Relaxed structures: Cmcm Pd3S(110) on Fddd TiSi2(111)

4 cells of Pd3S(110) on 5 of TiSi2(111), with [1-12] along [2-1-1]; the film is strained by +1.3% and −3.2% in the plane and +1.0% along its normal. The learned potential PET-MAD placed the film on the substrate, for up to three pairs of terminations. DFT then relaxed up to 6 Å on each side of the interface, with the rest of the substrate held and the rest of the film rigid, and the same atoms of each slab alone.

The strained slab of Cmcm Pd3S(110) alone (72 Pd and 24 S atoms), relaxed in r2SCAN+rVV10:
96
Lattice="5.956 4.729 0 -11.8704 9.4581 0 0 0 25.6" pbc="T T F"
S 1.945 5.677 6.686
S -2.511 6.859 6.686
S -6.968 8.042 6.686
S -11.424 9.224 6.686
Pd 0.126 3.023 7.492
Pd -4.331 4.206 7.492
Pd -2.831 10.117 7.492
Pd -7.288 11.299 7.492
Pd -2.521 2.122 7.987
Pd 2.719 3.959 7.991
Pd -1.738 5.141 7.991
Pd -6.194 6.323 7.991
Pd -1.022 8.033 7.987
Pd -5.478 9.215 7.987
Pd -9.935 10.397 7.987
Pd -4.695 12.235 7.991
Pd 5.247 4.833 8.612
Pd 0.79 6.015 8.612
Pd -3.666 7.197 8.612
Pd -8.123 8.38 8.612
S -1.196 3.389 9.338
S -5.652 4.572 9.338
S -4.153 10.483 9.338
S -8.61 11.665 9.338
Pd 1.023 2.809 10.05
Pd -3.434 3.992 10.05
Pd -1.935 9.903 10.05
Pd -6.391 11.085 10.05
Pd 2.963 5.435 10.364
Pd -1.493 6.617 10.364
Pd -5.95 7.799 10.364
Pd -10.407 8.982 10.364
S 5.145 4.845 10.992
S 0.688 6.027 10.992
S -3.769 7.209 10.992
S -8.225 8.391 10.992
Pd -1.256 3.394 11.677
Pd -5.713 4.576 11.677
Pd -4.214 10.488 11.677
Pd -8.67 11.67 11.677
Pd 0.566 1.341 12.356
Pd 1.315 4.295 12.356
Pd -3.142 5.477 12.356
Pd -7.598 6.66 12.356
Pd 2.065 7.252 12.356
Pd -2.392 8.435 12.356
Pd -6.848 9.617 12.356
Pd -6.099 12.571 12.356
Pd 3.913 5.189 13.028
Pd -0.543 6.371 13.028
Pd -5 7.553 13.028
Pd -9.457 8.736 13.028
S 1.941 2.564 13.719
S -2.515 3.746 13.719
S -1.016 9.657 13.719
S -5.473 10.84 13.719
Pd -0.41 3.037 14.306
Pd -4.867 4.219 14.306
Pd -3.368 10.131 14.306
Pd -7.824 11.313 14.306
Pd 1.697 5.894 14.755
Pd -2.76 7.076 14.755
Pd -7.217 8.258 14.755
Pd -11.673 9.44 14.755
S 3.914 5.218 15.412
S -0.542 6.401 15.412
S -4.999 7.583 15.412
S -9.456 8.765 15.412
Pd 1.723 2.326 15.945
Pd -2.733 3.509 15.945
Pd -1.234 9.42 15.945
Pd -5.691 10.602 15.945
Pd -0.092 4.469 16.523
Pd -4.548 5.652 16.523
Pd -3.049 11.563 16.523
Pd -7.506 12.745 16.523
Pd -0.814 1.699 16.971
Pd 0.685 7.61 16.971
Pd -3.772 8.792 16.971
Pd -8.228 9.975 16.971
Pd 2.547 5.341 17.33
Pd -1.909 6.523 17.33
Pd -6.366 7.705 17.33
Pd -10.822 8.887 17.33
Pd 2.199 2.672 18.531
Pd -2.258 3.855 18.531
Pd -0.758 9.766 18.531
Pd -5.215 10.948 18.531
S -0.007 3.254 18.593
S -4.464 4.436 18.593
S -2.964 10.348 18.593
S -7.421 11.53 18.593
Pd 4.801 4.347 18.93
Pd 0.344 5.53 18.93
Pd -4.112 6.712 18.93
Pd -8.569 7.894 18.93
